Relaxed structures: Pm-3m KMgF3(100) on Fd-3m MgAl2O4(100)

2 cells of KMgF3(100) on 1 of MgAl2O4(100), with [01-1] along [011]; the film is strained by +2.1% and +2.1% in the plane and −0.9% along its normal. The learned potential PET-MAD placed the film on the substrate, for up to three pairs of terminations. DFT then relaxed up to 6 Å on each side of the interface, with the rest of the substrate held and the rest of the film rigid, and the same atoms of each slab alone.

The interface (18 Al, 30 F, 10 K, 19 Mg and 36 O atoms), relaxed in r2SCAN+rVV10:
113
Lattice="5.7005 0 0 0 5.7005 0 0 0 51.2" pbc="T T F"
O 1.285 3.203 6.544
O 4.088 4.568 7.093
Al 5.66 3.941 7.178
Mg 2.751 3.095 7.715
O 5.614 1.124 8.789
Al 4.183 5.614 8.827
O 2.785 1.272 8.894
O 0.094 4.374 8.919
Al 1.347 0.054 9.153
O 2.715 4.439 9.164
Mg 0.008 2.702 9.958
O 4.086 0.012 10.837
O 1.56 0.078 10.956
Al 2.87 1.448 10.981
Al 2.835 4.282 11.002
O 1.573 2.844 11.104
O 4.125 2.849 11.082
Mg 5.639 5.698 12.004
O 2.85 1.578 12.895
O 2.85 4.122 12.895
Al 1.425 2.85 13.003
Al 4.275 2.85 13.003
O 0 1.578 13.112
O 0 4.122 13.112
Mg 2.85 0 14.011
O 1.272 2.85 14.911
O 4.429 2.85 14.911
Al 0 1.425 15.019
Al 0 4.275 15.019
O 1.272 0 15.127
O 4.429 0 15.127
Mg 2.85 2.85 16.026
O 0 1.272 16.926
O 0 4.429 16.926
Al 1.425 0 17.034
Al 4.275 0 17.034
O 2.85 1.272 17.143
O 2.85 4.429 17.143
Mg 0 2.85 18.042
O 1.578 0 18.941
O 4.122 0 18.941
Al 2.85 1.425 19.05
Al 2.85 4.275 19.05
O 1.578 2.85 19.158
O 4.122 2.85 19.158
Mg 5.698 5.639 20.049
O 2.857 1.57 20.957
Al 1.425 2.836 21.047
O 2.852 4.133 20.983
O 5.651 1.558 21.092
Al 4.262 2.873 21.075
O 0.009 4.083 21.202
Mg 2.946 0.021 22.149
Al 5.65 1.326 22.892
O 1.267 2.719 22.888
O 4.437 2.789 23.1
Al 0.072 4.192 23.209
O 4.576 5.599 23.194
O 1.299 0.07 23.254
Mg 2.691 2.765 24.21
O 0.959 4.048 24.978
Al 1.698 5.631 25.066
O 2.844 1.166 25.154
F 4.662 5.302 26.947
F 1.696 5.506 26.899
Mg 3.403 1.195 27.033
F 4.833 2.464 26.988
Mg 0.421 3.867 26.992
F 1.979 2.65 27.26
F 3.353 1.037 28.977
K 0.482 1.121 28.983
F 0.434 4.042 28.969
K 3.353 3.993 28.997
Mg 3.333 1.118 30.941
F 1.907 2.547 30.915
F 4.755 2.547 30.924
Mg 0.48 3.979 30.933
F 1.907 5.397 30.947
F 4.759 5.402 30.973
K 0.481 1.123 32.902
F 3.331 1.123 32.902
F 0.481 3.973 32.902
K 3.331 3.973 32.902
Mg 3.331 1.123 34.86
F 1.906 2.548 34.86
F 4.756 2.548 34.86
Mg 0.481 3.973 34.86
F 1.906 5.398 34.86
F 4.756 5.398 34.86
K 0.481 1.123 36.818
F 3.331 1.123 36.818
F 0.481 3.973 36.818
K 3.331 3.973 36.818
Mg 3.331 1.123 38.775
F 1.906 2.548 38.775
F 4.756 2.548 38.775
Mg 0.481 3.973 38.775
F 1.906 5.398 38.775
F 4.756 5.398 38.775
K 0.479 1.121 40.724
F 3.33 1.124 40.741
F 0.48 3.974 40.741
K 3.329 3.972 40.724
Mg 3.33 1.124 42.714
F 1.907 2.55 42.695
F 4.757 2.549 42.694
Mg 0.48 3.974 42.714
F 1.907 5.399 42.694
F 4.757 5.4 42.695
K 0.482 1.126 44.571
K 3.333 3.976 44.571
F 3.329 1.125 44.671
F 0.479 3.976 44.671

The strained slab of Pm-3m KMgF3(100) alone (30 F, 10 K and 10 Mg atoms), relaxed in r2SCAN+rVV10:
50
Lattice="5.7005 0 0 0 5.7005 0 0 0 30.72" pbc="T T F"
F 1.909 2.551 6.501
F 4.758 2.553 6.503
F 1.908 5.403 6.503
F 4.759 5.401 6.501
Mg 3.335 1.126 6.607
Mg 0.485 3.977 6.607
K 0.485 1.127 8.467
F 3.334 1.126 8.529
F 0.484 3.976 8.529
K 3.335 3.978 8.467
Mg 3.336 1.125 10.491
F 1.91 2.549 10.482
F 4.76 2.55 10.483
Mg 0.486 3.975 10.491
F 1.91 5.4 10.483
F 4.76 5.4 10.482
K 0.485 1.125 12.451
F 3.336 1.125 12.451
F 0.485 3.975 12.451
K 3.336 3.975 12.451
Mg 3.336 1.125 14.408
F 1.91 2.55 14.408
F 4.761 2.55 14.408
Mg 0.485 3.975 14.408
F 1.91 5.401 14.408
F 4.761 5.401 14.408
K 0.485 1.125 16.366
F 3.336 1.125 16.366
F 0.485 3.975 16.366
K 3.336 3.975 16.366
Mg 3.336 1.125 18.324
F 1.91 2.55 18.324
F 4.761 2.55 18.324
Mg 0.485 3.975 18.324
F 1.91 5.401 18.324
F 4.761 5.401 18.324
K 0.483 1.124 20.272
F 3.335 1.127 20.289
F 0.485 3.977 20.289
K 3.333 3.974 20.272
F 1.911 2.552 22.243
F 4.762 2.551 22.243
F 1.911 5.401 22.243
F 4.762 5.402 22.243
Mg 3.334 1.126 22.263
Mg 0.484 3.976 22.263
K 0.487 1.128 24.119
K 3.337 3.978 24.119
F 3.333 1.128 24.219
F 0.483 3.978 24.219

The interface (18 Al, 30 F, 10 K, 19 Mg and 36 O atoms), relaxed in r2SCAN+rVV10:
113
Lattice="5.7005 0 0 0 5.7005 0 0 0 51.2" pbc="T T F"
O 1.285 3.203 6.506
Al 5.66 3.941 7.14
O 4.088 4.568 7.055
Mg 2.751 3.095 7.677
O 5.614 1.124 8.751
Al 4.183 5.614 8.789
O 2.785 1.272 8.856
O 0.094 4.374 8.881
Al 1.347 0.054 9.115
O 2.715 4.439 9.126
Mg 0.008 2.702 9.92
O 4.086 0.012 10.799
O 1.56 0.078 10.918
Al 2.87 1.448 10.943
O 4.125 2.849 11.044
Al 2.835 4.282 10.964
O 1.573 2.844 11.066
Mg 5.639 5.698 11.966
O 2.85 1.578 12.857
O 2.85 4.122 12.857
Al 1.425 2.85 12.965
Al 4.275 2.85 12.965
O 0 1.578 13.074
O 0 4.122 13.074
Mg 2.85 0 13.973
O 1.272 2.85 14.873
O 4.429 2.85 14.873
Al 0 1.425 14.981
Al 0 4.275 14.981
O 1.272 0 15.089
O 4.429 0 15.089
Mg 2.85 2.85 15.989
O 0 1.272 16.888
O 0 4.429 16.888
Al 1.425 0 16.996
Al 4.275 0 16.996
O 2.85 1.272 17.105
O 2.85 4.429 17.105
Mg 0 2.85 18.004
O 1.578 0 18.903
O 4.122 0 18.903
Al 2.85 1.425 19.012
Al 2.85 4.275 19.012
O 1.578 2.85 19.12
O 4.122 2.85 19.12
Mg 5.697 5.636 20.01
O 2.859 1.561 20.919
O 2.853 4.135 20.949
O 5.634 1.557 21.047
Al 1.427 2.832 21.007
Al 4.255 2.87 21.04
O 5.699 4.087 21.175
Mg 2.948 0.015 22.147
Al 5.655 1.333 22.845
O 1.281 2.705 22.824
O 4.446 2.78 23.087
O 1.274 0.091 23.198
Al 0.11 4.184 23.167
O 4.572 5.607 23.243
Mg 2.687 2.773 24.215
O 1.099 4.023 24.881
Al 1.487 5.688 25.072
O 2.542 1.263 25.323
F 0.812 0.097 26.821
F 3.927 3.213 27.007
K 3.953 0.195 27.123
K 0.992 2.911 27.128
F 2.435 1.575 28.924
Mg 3.861 3.052 28.919
Mg 1.008 0.165 28.971
F 5.294 1.587 28.969
F 2.411 4.472 28.951
F 5.309 4.465 29.043
F 1.03 0.202 30.928
K 3.858 0.188 30.935
K 1.014 3.029 30.935
F 3.839 3.023 30.904
Mg 1.01 0.185 32.883
F 2.436 1.611 32.883
F 5.286 1.611 32.883
Mg 3.861 3.036 32.883
F 2.436 4.461 32.883
F 5.286 4.461 32.883
F 1.01 0.185 34.841
K 3.861 0.185 34.841
K 1.01 3.036 34.841
F 3.861 3.036 34.841
Mg 1.01 0.185 36.798
F 2.436 1.611 36.798
F 5.286 1.611 36.798
Mg 3.861 3.036 36.798
F 2.436 4.461 36.798
F 5.286 4.461 36.798
F 1.01 0.185 38.756
K 3.861 0.185 38.756
K 1.01 3.036 38.756
F 3.861 3.036 38.756
Mg 1.014 0.186 40.715
F 2.434 1.611 40.724
F 5.284 1.608 40.725
Mg 3.864 3.036 40.715
F 2.434 4.458 40.725
F 5.285 4.462 40.724
F 1.011 0.187 42.677
K 3.859 0.185 42.735
K 1.009 3.036 42.735
F 3.861 3.037 42.677
Mg 1.009 0.186 44.601
Mg 3.86 3.036 44.601
F 2.433 1.613 44.704
F 5.282 1.609 44.705
F 2.432 4.459 44.705
F 5.284 4.463 44.704

The strained slab of Pm-3m KMgF3(100) alone (30 F, 10 K and 10 Mg atoms), relaxed in r2SCAN+rVV10:
50
Lattice="5.7005 0 0 0 5.7005 0 0 0 30.72" pbc="T T F"
F 1.02 0.185 6.504
F 3.87 3.035 6.504
K 3.872 0.185 6.603
K 1.022 3.036 6.603
Mg 1.021 0.184 8.454
F 2.446 1.61 8.482
F 5.296 1.609 8.482
Mg 3.871 3.035 8.454
F 2.446 4.46 8.482
F 5.296 4.46 8.482
F 1.021 0.184 10.432
K 3.872 0.185 10.448
K 1.021 3.035 10.448
F 3.871 3.035 10.432
Mg 1.021 0.184 12.398
F 2.446 1.609 12.398
F 5.297 1.609 12.398
Mg 3.872 3.034 12.398
F 2.446 4.459 12.398
F 5.297 4.459 12.398
F 1.021 0.184 14.355
K 3.872 0.184 14.355
K 1.021 3.034 14.355
F 3.872 3.034 14.355
Mg 1.021 0.184 16.313
F 2.446 1.609 16.313
F 5.297 1.609 16.313
Mg 3.872 3.034 16.313
F 2.446 4.459 16.313
F 5.297 4.459 16.313
F 1.021 0.184 18.27
K 3.872 0.184 18.27
K 1.021 3.034 18.27
F 3.872 3.034 18.27
Mg 1.024 0.184 20.23
F 2.445 1.61 20.238
F 5.295 1.606 20.239
Mg 3.875 3.034 20.23
F 2.445 4.456 20.239
F 5.295 4.46 20.238
F 1.022 0.185 22.191
K 3.87 0.184 22.25
K 1.019 3.034 22.25
F 3.872 3.035 22.191
Mg 1.02 0.185 24.115
Mg 3.87 3.035 24.115
F 2.444 1.611 24.219
F 5.293 1.608 24.219
F 2.442 4.458 24.219
F 5.294 4.462 24.219
